Relaxed structures from a DFT study of As substituting for Si at the Σ5 (001) twist grain boundary in diamond-cubic Si

They can include metastable forms and reference structures, such as a clean host or a free molecule. Learned potentials proposed many of the starting structures, and made any amorphous part.

A periodic cell (AsSi251, net moment 1 μB), relaxed in r2SCAN:
252
Lattice="8.6081 8.6081 0 -8.6081 8.6081 0 1.5371 -4.3035 33.903" pbc="T T T"
Si 1.149 3.509 0.177
Si 1.149 12.117 0.177
Si -6.31 10.155 0.419
Si 2.298 10.155 0.418
Si -2.64 10.704 0.688
Si 5.969 10.704 0.685
Si -1.773 5.951 0.912
Si -1.771 14.558 0.909
Si -3.606 7.386 1.307
Si 5.003 7.385 1.302
Si -7.911 8.689 1.304
Si 0.697 8.689 1.304
Si -5.439 5.949 1.697
Si 3.17 5.949 1.695
Si -4.572 10.702 1.921
Si 4.037 10.701 1.919
Si -0.901 1.552 2.188
Si -0.901 10.159 2.189
Si 0.253 3.511 2.429
Si 0.253 12.118 2.429
Si -6.929 7.285 2.925
Si 1.679 7.283 2.922
Si -1.307 5.182 3.047
Si -1.306 13.792 3.046
Si 3.621 4.061 3.057
Si -3.715 8.901 3.14
Si 4.898 8.899 3.134
Si 3.622 12.667 3.056
Si 1.789 3.246 4.252
Si -1.861 9.74 4.283
Si 6.746 9.741 4.28
Si 1.79 11.853 4.251
Si -3.223 4.711 4.362
Si 5.386 4.713 4.36
Si 0.069 6.448 4.38
Si 0.069 15.058 4.382
Si -5.368 8.107 4.462
Si 3.245 8.104 4.454
Si -6.114 9.987 5.638
Si 2.504 9.982 5.628
Si -2.53 2.934 5.694
Si -4.266 6.411 5.691
Si 4.343 6.412 5.689
Si -0.844 8.167 5.68
Si 7.762 8.172 5.68
Si -2.528 11.545 5.691
Si 0.905 4.768 5.778
Si 0.907 13.377 5.775
Si -2.573 7.322 7.038
Si 6.032 7.327 7.037
Si 0.861 9.081 7.045
Si -4.319 10.756 7.016
Si 4.288 10.753 7.02
Si 0.845 0.482 7.059
Si -0.835 3.834 7.074
Si -5.957 5.572 7.095
Si 2.653 5.571 7.095
Si -0.831 12.442 7.07
Si 3.465 3.847 8.433
Si -1.72 5.589 8.387
Si 6.892 5.596 8.377
Si -6.835 7.341 8.384
Si 1.777 7.335 8.388
Si -3.446 9.034 8.391
Si 5.159 9.032 8.403
Si 3.463 12.454 8.434
Si -0.002 2.147 8.488
Si 0.018 10.747 8.463
Si 0.032 6.454 9.715
Si 0.028 15.069 9.711
Si -1.75 1.268 9.811
Si 1.75 3.013 9.814
Si -3.44 4.755 9.761
Si 5.179 4.755 9.75
Si -5.132 8.176 9.791
Si 3.471 8.166 9.805
Si -1.723 9.858 9.775
Si 1.75 11.615 9.811
Si -2.57 11.633 11.044
Si 2.611 1.279 11.149
Si -2.632 3.031 11.104
Si 0.853 4.757 11.13
Si -0.826 8.12 11.134
Si 7.793 8.134 11.14
Si 0.866 13.378 11.117
Si 4.356 6.444 11.185
Si -4.271 6.456 11.172
Si 2.598 9.88 11.161
Si -0.892 3.838 12.428
Si -4.215 10.734 12.408
Si -0.871 12.441 12.41
Si 0.879 0.451 12.519
Si -6.058 5.67 12.503
Si 2.536 5.699 12.5
Si -2.48 7.213 12.549
Si 0.863 9.034 12.514
Si 4.282 10.802 12.51
Si 6.14 7.236 12.562
Si -3.212 9.084 13.736
Si 5.379 9.109 13.743
Si -0.052 2.163 13.819
As 3.213 3.833 13.82
Si -0.056 10.756 13.815
Si 3.229 12.5 13.839
Si -1.792 5.363 13.942
Si 6.827 5.351 13.925
Si -6.738 7.471 13.913
Si 1.862 7.468 13.936
Si 5.012 4.542 15.142
Si -3.621 4.553 15.145
Si -4.891 8.319 15.051
Si 3.718 8.317 15.061
Si 1.216 3.472 15.212
Si 1.311 12.027 15.152
Si -1.67 1.336 15.28
Si -1.669 9.927 15.276
Si -0.325 5.116 15.808
Si -0.258 13.694 15.767
Si 0.894 -1.556 16.002
Si 0.885 7.045 16.023
Si -4.038 6.522 16.281
Si 4.554 6.507 16.274
Si 5.433 2.643 16.498
Si -3.168 2.666 16.509
Si -0.7 -0.081 16.894
Si 3.588 1.223 16.885
Si -0.698 8.532 16.907
Si 3.609 9.831 16.896
Si 1.763 2.667 17.302
Si 1.774 11.264 17.29
Si -5.975 6.512 17.507
Si 2.63 6.505 17.516
Si -2.316 7.083 17.797
Si 6.302 7.056 17.772
Si 7.454 5.097 18.02
Si -1.183 5.118 18.068
Si 0.268 1.323 18.523
Si 0.284 9.934 18.523
Si 5.892 3.427 18.636
Si 2.217 13.156 18.649
Si -2.724 3.43 18.655
Si 2.211 4.55 18.665
Si -5.133 8.321 18.725
Si 3.49 8.313 18.726
Si 0.383 13.97 19.842
Si 0.378 5.365 19.861
Si -3.286 7.493 19.882
Si 5.342 7.475 19.87
Si -1.338 2.162 19.977
Si -4.64 3.89 19.968
Si 3.977 3.89 19.962
Si -1.334 10.771 19.97
Si 1.833 0.506 20.058
Si 1.845 9.108 20.058
Si 1.09 -1.378 21.223
Si 1.092 7.232 21.231
Si 2.939 2.191 21.3
Si -3.939 5.673 21.283
Si 4.675 5.671 21.283
Si -2.262 9.062 21.275
Si 6.346 9.054 21.271
Si 2.934 10.799 21.303
Si -0.489 3.831 21.381
Si -0.491 12.444 21.372
Si -0.563 -0.471 22.631
Si -5.731 6.457 22.61
Si 2.881 6.458 22.611
Si -0.564 8.139 22.633
Si 4.63 1.29 22.659
Si 1.254 3.031 22.712
Si -2.241 4.762 22.655
Si 6.369 4.763 22.656
Si 4.629 9.894 22.655
Si 1.248 11.64 22.71
Si 0.349 1.263 23.987
Si -3.119 3.026 24.003
Si 5.489 3.029 24.006
Si -6.53 4.759 24.045
Si 2.082 4.76 24.046
Si -1.399 6.458 24.034
Si 7.211 6.459 24.035
Si -4.864 8.172 23.995
Si 3.745 8.173 23.997
Si 0.345 9.873 23.989
Si -1.379 2.151 25.344
Si -1.381 10.759 25.348
Si 2.047 0.429 25.386
Si -4.816 3.876 25.403
Si 3.793 3.879 25.406
Si 0.336 5.606 25.373
Si 8.944 5.606 25.374
Si -3.138 7.311 25.357
Si 5.472 7.312 25.358
Si 2.046 9.038 25.385
Si 1.193 -1.3 26.734
Si -2.265 0.429 26.702
Si -0.519 3.876 26.72
Si 8.089 3.876 26.723
Si -3.943 5.601 26.749
Si 1.191 7.308 26.733
Si -2.267 9.036 26.703
Si 2.907 2.155 26.762
Si 4.665 5.603 26.751
Si 2.906 10.763 26.761
Si -0.552 -0.453 28.061
Si 4.646 1.279 28.104
Si 1.179 3.041 28.12
Si -2.216 4.741 28.111
Si 6.392 4.742 28.113
Si -5.681 6.455 28.073
Si 2.926 6.457 28.073
Si -0.553 8.154 28.061
Si 4.647 9.888 28.102
Si 1.18 11.649 28.12
Si 0.276 1.273 29.398
Si 0.276 9.881 29.398
Si 3.768 -0.456 29.451
Si -3.102 3.018 29.451
Si 5.506 3.018 29.451
Si -6.518 4.777 29.474
Si 2.09 4.777 29.474
Si -1.35 6.456 29.497
Si 7.259 6.457 29.497
Si 3.768 8.153 29.451
Si 2.018 0.472 30.732
Si 2.018 9.08 30.732
Si -1.41 2.114 30.808
Si 7.198 2.114 30.808
Si -4.82 3.858 30.833
Si 3.787 3.858 30.832
Si -3.143 7.243 30.823
Si 5.465 7.244 30.823
Si 0.439 -2.924 30.881
Si 0.438 5.683 30.881
Si 8.297 3.804 32.049
Si -2.448 0.414 32.147
Si 2.862 2.145 32.132
Si -0.313 3.804 32.05
Si -2.447 9.022 32.146
Si 2.862 10.754 32.132
Si -3.809 5.435 32.229
Si 4.798 5.435 32.228
Si 1.147 -1.055 32.26
Si 1.147 7.552 32.26
Si -1.96 4.597 33.377
Si 6.648 4.598 33.374
Si -0.686 -0.24 33.454
Si 4.243 0.879 33.461
Si -0.686 8.366 33.453
Si 4.242 9.488 33.462
Si 1.252 2.983 33.586
Si 1.253 11.592 33.585

A periodic cell (AsSi251), relaxed in r2SCAN:
252
Lattice="8.6081 8.6081 0 -8.6081 8.6081 0 1.5371 -4.3035 33.903" pbc="T T T"
Si 1.141 3.513 0.179
Si 1.141 12.121 0.18
Si -6.318 10.159 0.419
Si 2.29 10.158 0.419
Si -2.646 10.707 0.688
Si 5.961 10.707 0.689
Si -1.78 5.953 0.913
Si -1.78 14.562 0.913
Si -3.614 7.389 1.308
Si 4.994 7.389 1.308
Si -7.919 8.693 1.306
Si 0.689 8.692 1.306
Si -5.448 5.953 1.699
Si 3.161 5.953 1.698
Si -4.579 10.706 1.921
Si 4.028 10.706 1.921
Si -0.91 1.555 2.191
Si -0.909 10.162 2.191
Si 0.244 3.515 2.432
Si 0.244 12.122 2.432
Si -6.939 7.288 2.926
Si 1.669 7.287 2.926
Si -1.317 5.186 3.05
Si -1.317 13.794 3.049
Si 3.612 4.063 3.057
Si -3.724 8.905 3.14
Si 4.883 8.904 3.141
Si 3.611 12.671 3.059
Si 1.781 3.249 4.253
Si -1.872 9.744 4.284
Si 6.734 9.744 4.284
Si 1.78 11.856 4.255
Si -3.234 4.717 4.363
Si 5.374 4.717 4.363
Si 0.058 6.452 4.385
Si 0.058 15.06 4.384
Si -5.379 8.111 4.463
Si 3.229 8.11 4.463
Si -6.124 9.991 5.638
Si 2.484 9.989 5.641
Si -2.544 2.939 5.693
Si -4.279 6.416 5.692
Si 4.328 6.415 5.694
Si -0.857 8.172 5.683
Si 7.748 8.172 5.683
Si -2.542 11.547 5.692
Si 0.895 4.77 5.778
Si 0.894 13.379 5.779
Si -2.588 7.326 7.04
Si 6.017 7.328 7.041
Si -4.333 10.759 7.018
Si 4.275 10.758 7.021
Si 0.833 0.483 7.056
Si -0.847 3.835 7.07
Si -5.969 5.576 7.096
Si 2.637 5.576 7.099
Si 0.834 9.091 7.06
Si -0.848 12.445 7.073
Si 3.451 3.85 8.436
Si -1.728 5.593 8.38
Si 6.869 5.592 8.381
Si -6.848 7.343 8.382
Si 1.761 7.343 8.389
Si -3.459 9.039 8.395
Si 5.146 9.037 8.403
Si 3.448 12.459 8.436
Si -0.016 2.148 8.483
Si -0.019 10.757 8.486
Si 0.018 6.457 9.709
Si 0.013 15.067 9.7
Si -1.757 1.268 9.808
Si 1.729 3.016 9.808
Si -3.444 4.75 9.752
Si 5.157 4.758 9.759
Si -5.147 8.177 9.784
Si 3.458 8.178 9.797
Si -1.763 9.871 9.808
Si 1.735 11.62 9.812
Si 2.606 1.285 11.144
Si -2.636 3.031 11.101
Si 0.849 4.771 11.123
Si -0.832 8.124 11.134
Si 7.769 8.115 11.135
Si -2.639 11.639 11.095
Si 0.828 13.376 11.113
Si -4.259 6.463 11.158
Si 4.33 6.457 11.174
Si 2.584 9.888 11.157
Si -0.89 3.836 12.414
Si -6.031 5.608 12.448
Si -0.902 12.445 12.421
Si 0.842 0.489 12.478
Si 4.278 2.2 12.501
Si 2.54 5.673 12.502
Si 0.855 9.042 12.514
Si 4.278 10.799 12.497
Si -2.477 7.215 12.553
Si 6.119 7.224 12.555
Si -3.238 9.099 13.71
Si 5.373 9.104 13.73
Si -0.059 2.165 13.833
Si 3.232 3.897 13.832
Si -0.07 10.757 13.811
Si 3.23 12.483 13.846
Si -1.779 5.358 13.944
Si 6.82 5.366 13.938
As -6.732 7.467 13.919
Si 1.869 7.472 13.914
Si -3.609 4.538 15.138
Si 4.992 4.552 15.139
Si -4.837 8.318 15.103
Si 3.721 8.312 15.055
Si 1.321 3.435 15.155
Si 1.305 12.023 15.15
Si -1.679 1.32 15.268
Si -1.686 9.919 15.268
Si -0.25 5.097 15.771
Si -0.253 13.697 15.758
Si 0.905 7.056 16.008
Si 0.889 -1.565 16.078
Si -4.023 6.488 16.293
Si 4.574 6.514 16.277
Si -3.167 2.652 16.505
Si 5.441 2.66 16.494
Si -0.704 -0.063 16.906
Si 3.601 1.235 16.914
Si -0.695 8.525 16.892
Si 3.609 9.824 16.89
Si 1.767 2.669 17.296
Si 1.777 11.26 17.287
Si -5.952 6.51 17.534
Si 2.642 6.514 17.512
Si -2.287 7.058 17.791
Si 6.311 7.059 17.781
Si -1.141 5.093 18.026
Si 7.468 5.102 18.018
Si 0.287 1.328 18.526
Si 0.286 9.926 18.515
Si -2.703 3.424 18.641
Si 5.907 3.424 18.634
Si 2.227 4.553 18.655
Si -5.107 8.321 18.739
Si 3.498 8.315 18.727
Si 2.22 13.144 18.652
Si 0.392 5.363 19.849
Si 0.392 13.972 19.844
Si -3.257 7.478 19.88
Si 5.348 7.479 19.875
Si -1.327 2.161 19.979
Si -4.621 3.889 19.958
Si 3.99 3.892 19.956
Si -1.322 10.768 19.97
Si 1.848 0.503 20.062
Si 1.851 9.109 20.054
Si 1.097 -1.379 21.227
Si 1.098 7.231 21.225
Si 2.948 2.195 21.299
Si -3.931 5.67 21.283
Si 4.68 5.671 21.282
Si -2.251 9.06 21.273
Si 6.355 9.056 21.274
Si 2.945 10.8 21.297
Si -0.481 3.835 21.376
Si -0.482 12.443 21.371
Si -0.556 -0.47 22.634
Si -5.723 6.458 22.611
Si 2.885 6.457 22.608
Si -0.555 8.139 22.632
Si 4.638 1.289 22.656
Si 1.26 3.034 22.709
Si -2.233 4.762 22.655
Si 6.376 4.762 22.654
Si 4.636 9.896 22.655
Si 1.259 11.642 22.706
Si 0.354 1.266 23.986
Si -3.114 3.028 24.003
Si 5.495 3.028 24.004
Si -6.524 4.761 24.045
Si 2.085 4.761 24.045
Si -1.394 6.46 24.033
Si 7.214 6.459 24.034
Si -4.858 8.175 23.994
Si 3.749 8.173 23.993
Si 0.353 9.876 23.986
Si -1.375 2.152 25.345
Si -1.375 10.76 25.346
Si 2.051 0.431 25.385
Si -4.811 3.878 25.404
Si 3.797 3.879 25.404
Si 0.34 5.607 25.373
Si 8.948 5.606 25.374
Si -3.133 7.313 25.357
Si 5.474 7.313 25.357
Si 2.051 9.039 25.384
Si 1.194 -1.298 26.733
Si -2.263 0.43 26.702
Si -0.518 3.878 26.722
Si 8.091 3.878 26.723
Si -3.941 5.604 26.75
Si 1.194 7.31 26.733
Si -2.263 9.039 26.702
Si 2.909 2.158 26.761
Si 4.667 5.604 26.75
Si 2.909 10.765 26.761
Si -0.551 -0.452 28.061
Si 4.647 1.281 28.103
Si 1.18 3.043 28.12
Si -2.216 4.743 28.113
Si 6.392 4.743 28.113
Si -5.681 6.457 28.073
Si 2.926 6.458 28.073
Si -0.551 8.156 28.061
Si 4.647 9.889 28.103
Si 1.181 11.651 28.12
Si 0.274 1.276 29.398
Si 0.275 9.884 29.398
Si 3.767 -0.453 29.451
Si -3.104 3.021 29.451
Si 5.504 3.021 29.452
Si -6.52 4.779 29.475
Si 2.088 4.779 29.475
Si -1.351 6.459 29.498
Si 7.257 6.459 29.498
Si 3.767 8.155 29.451
Si 2.015 0.474 30.733
Si 2.015 9.082 30.733
Si -1.413 2.116 30.809
Si 7.196 2.116 30.809
Si -4.823 3.86 30.833
Si 3.785 3.86 30.833
Si -3.145 7.246 30.823
Si 5.463 7.246 30.823
Si 0.436 -2.922 30.883
Si 0.436 5.686 30.883
Si -2.452 0.417 32.148
Si 2.857 2.149 32.133
Si -0.317 3.806 32.051
Si 8.291 3.807 32.051
Si -2.452 9.025 32.148
Si 2.857 10.757 32.133
Si -3.815 5.438 32.23
Si 4.793 5.438 32.23
Si 1.142 -1.052 32.261
Si 1.142 7.556 32.261
Si -1.966 4.599 33.377
Si 6.642 4.6 33.377
Si -0.692 -0.238 33.455
Si 4.236 0.882 33.464
Si -0.692 8.37 33.455
Si 4.236 9.49 33.464
Si 1.246 2.985 33.588
Si 1.246 11.594 33.588

A periodic cell (AsSi251, net moment 1 μB), relaxed in r2SCAN:
252
Lattice="8.6081 8.6081 0 -8.6081 8.6081 0 1.5371 -4.3035 33.903" pbc="T T T"
Si 1.142 3.515 0.179
Si 1.143 12.124 0.182
Si -6.318 10.16 0.42
Si 2.29 10.16 0.42
Si -2.649 10.712 0.69
Si 5.96 10.711 0.691
Si -1.781 5.957 0.912
Si -1.78 14.565 0.914
Si -3.615 7.391 1.308
Si 4.993 7.391 1.308
Si -7.92 8.695 1.307
Si 0.687 8.695 1.306
Si -5.447 5.954 1.701
Si 3.159 5.955 1.7
Si -4.582 10.708 1.922
Si 4.026 10.707 1.923
Si -0.911 1.556 2.192
Si -0.912 10.164 2.191
Si 0.242 3.516 2.429
Si 0.241 12.124 2.431
Si -6.942 7.287 2.925
Si 1.666 7.288 2.924
Si -1.319 5.187 3.046
Si -1.319 13.795 3.049
Si 3.607 4.064 3.059
Si -3.727 8.906 3.14
Si 4.882 8.905 3.141
Si 3.607 12.671 3.06
Si 1.774 3.249 4.253
Si -1.876 9.744 4.282
Si 6.734 9.743 4.283
Si 1.774 11.856 4.255
Si -3.235 4.714 4.36
Si 5.372 4.716 4.362
Si 0.054 6.453 4.381
Si 0.056 15.06 4.383
Si -5.382 8.11 4.46
Si 3.226 8.111 4.46
Si -6.131 9.987 5.636
Si 2.476 9.987 5.638
Si -2.546 2.937 5.691
Si -4.284 6.411 5.686
Si 4.324 6.414 5.689
Si -0.866 8.169 5.68
Si 7.745 8.169 5.683
Si -2.547 11.546 5.691
Si 0.887 4.771 5.776
Si 0.888 13.378 5.779
Si -2.596 7.321 7.036
Si 6.013 7.324 7.039
Si -4.34 10.756 7.016
Si 4.27 10.756 7.015
Si 0.83 0.48 7.059
Si -0.853 3.834 7.071
Si -5.973 5.572 7.094
Si 2.633 5.573 7.093
Si 0.825 9.087 7.056
Si -0.854 12.442 7.073
Si 3.441 3.847 8.432
Si -1.742 5.589 8.38
Si 6.865 5.589 8.381
Si -6.851 7.337 8.385
Si 1.75 7.338 8.383
Si -3.471 9.03 8.392
Si 5.139 9.035 8.395
Si 3.445 12.454 8.432
Si -0.02 2.147 8.482
Si -0.023 10.751 8.483
Si 0.007 6.45 9.708
Si 0.009 15.061 9.705
Si -1.767 1.264 9.801
Si 1.728 3.008 9.813
Si 5.149 4.75 9.757
Si -3.456 4.75 9.759
Si -5.154 8.172 9.796
Si 3.449 8.173 9.789
Si -1.772 9.861 9.799
Si 1.73 11.614 9.808
Si -2.643 3.026 11.098
Si 0.839 4.763 11.123
Si -0.843 8.116 11.132
Si 7.768 8.123 11.125
Si -2.654 11.622 11.087
Si 0.84 13.369 11.113
Si 2.58 1.273 11.156
Si -4.284 6.449 11.174
Si 4.316 6.453 11.165
Si 2.582 9.881 11.154
Si -0.9 3.827 12.421
Si -0.907 12.426 12.392
Si 0.847 0.428 12.512
Si 4.268 2.183 12.506
Si -6.077 5.657 12.497
Si 2.533 5.661 12.503
Si 6.109 7.225 12.531
Si 0.85 9.033 12.509
Si 4.277 10.789 12.501
Si -2.491 7.218 12.555
Si -3.242 9.093 13.737
Si 5.375 9.095 13.733
Si -0.067 2.144 13.82
Si 3.224 3.884 13.836
Si -0.071 10.753 13.801
Si 3.233 12.489 13.824
Si -1.784 5.353 13.944
Si 6.811 5.355 13.887
Si -6.749 7.458 13.906
Si 1.868 7.464 13.913
Si -3.618 4.538 15.137
Si 5.001 4.536 15.125
Si -4.901 8.296 15.053
Si 3.723 8.3 15.056
Si 1.314 12.017 15.126
Si 1.307 3.412 15.155
Si -1.678 1.307 15.28
Si -1.675 9.917 15.268
Si -0.261 13.684 15.686
Si -0.251 5.088 15.771
Si 0.886 -1.572 15.993
Si 0.91 7.043 16.008
Si -4.04 6.499 16.279
Si 4.586 6.497 16.274
Si 5.428 2.636 16.485
Si -3.17 2.65 16.501
Si -0.699 -0.104 16.899
Si 3.593 1.202 16.884
Si -0.691 8.515 16.888
Si 3.606 9.822 16.886
Si 1.766 2.642 17.293
Si 1.764 11.26 17.274
Si -5.982 6.518 17.5
Si 2.652 6.498 17.508
Si 6.34 6.996 17.777
Si -2.3 7.058 17.779
Si 7.433 4.978 17.895
Si -1.154 5.095 18.023
Si 0.277 1.305 18.526
Si 0.293 9.916 18.51
Si -2.726 3.43 18.642
Si 5.869 3.382 18.634
Si 2.22 4.537 18.648
Si 2.2 13.162 18.625
Si -5.119 8.311 18.732
Si 3.516 8.305 18.718
Si 0.389 5.359 19.841
As 0.341 14.066 19.824
Si -3.259 7.486 19.874
Si 5.369 7.46 19.863
Si -1.336 2.164 19.971
Si -4.653 3.91 19.964
Si 3.978 3.888 19.962
Si 1.865 9.101 20.045
Si -1.315 10.769 19.954
Si 1.855 0.506 20.075
Si 1.103 7.229 21.22
Si 2.95 2.198 21.307
Si -3.921 5.682 21.288
Si 4.683 5.671 21.277
Si 6.368 9.047 21.268
Si -2.243 9.065 21.273
Si 2.951 10.797 21.293
Si 1.186 -1.297 21.387
Si -0.479 3.833 21.373
Si -0.474 12.441 21.363
Si 6.39 4.781 22.648
Si 2.891 6.461 22.608
Si -0.546 8.144 22.63
Si 4.649 9.897 22.65
Si -0.553 -0.436 22.677
Si 4.651 1.299 22.66
Si 1.261 3.039 22.714
Si -2.225 4.766 22.656
Si -5.655 6.483 22.681
Si 1.274 11.658 22.702
Si 0.357 1.293 24.016
Si -3.106 3.031 24.005
Si 5.513 3.04 24
Si 2.092 4.768 24.047
Si -1.383 6.467 24.036
Si 7.222 6.47 24.044
Si -4.812 8.2 24.04
Si 3.755 8.18 23.991
Si 0.358 9.889 23.982
Si -6.51 4.769 24.059
Si -1.364 10.769 25.35
Si 2.063 0.443 25.397
Si -1.374 2.171 25.366
Si -4.8 3.88 25.412
Si 3.809 3.888 25.402
Si 0.348 5.614 25.376
Si 8.956 5.615 25.38
Si -3.098 7.328 25.388
Si 5.477 7.321 25.362
Si 2.058 9.051 25.381
Si 1.202 -1.289 26.739
Si -2.259 0.438 26.709
Si -0.513 3.895 26.735
Si 8.099 3.886 26.727
Si 1.201 7.321 26.733
Si -2.239 9.054 26.723
Si 2.92 2.17 26.767
Si -3.931 5.611 26.757
Si 4.672 5.612 26.754
Si 2.916 10.77 26.767
Si -0.546 -0.445 28.065
Si 4.657 1.29 28.109
Si 1.188 3.053 28.125
Si -2.21 4.754 28.126
Si 6.398 4.75 28.116
Si -5.673 6.464 28.077
Si 2.931 6.465 28.075
Si -0.533 8.167 28.076
Si 4.652 9.894 28.11
Si 1.188 11.657 28.125
Si 0.28 1.284 29.4
Si 0.286 9.894 29.41
Si 3.772 -0.445 29.454
Si -3.099 3.027 29.457
Si 5.51 3.029 29.457
Si -6.513 4.785 29.478
Si 2.092 4.788 29.479
Si -1.345 6.47 29.507
Si 7.262 6.465 29.501
Si 3.771 8.16 29.456
Si 2.019 0.48 30.734
Si 2.024 9.089 30.742
Si -1.408 2.12 30.812
Si 7.2 2.123 30.814
Si -4.819 3.865 30.838
Si 3.788 3.866 30.837
Si 5.467 7.25 30.826
Si -3.142 7.255 30.828
Si 0.44 -2.917 30.885
Si 0.44 5.692 30.888
Si -2.45 0.421 32.15
Si 2.859 2.154 32.135
Si -0.315 3.812 32.054
Si 8.294 3.813 32.055
Si 2.863 10.763 32.14
Si -3.812 5.445 32.231
Si 4.796 5.443 32.233
Si -2.45 9.033 32.152
Si 1.144 -1.048 32.262
Si 1.144 7.561 32.266
Si -1.966 4.604 33.379
Si 6.643 4.604 33.38
Si -0.69 -0.236 33.456
Si 4.237 0.886 33.465
Si -0.691 8.374 33.457
Si 4.24 9.492 33.467
Si 1.247 2.989 33.589
Si 1.247 11.597 33.59
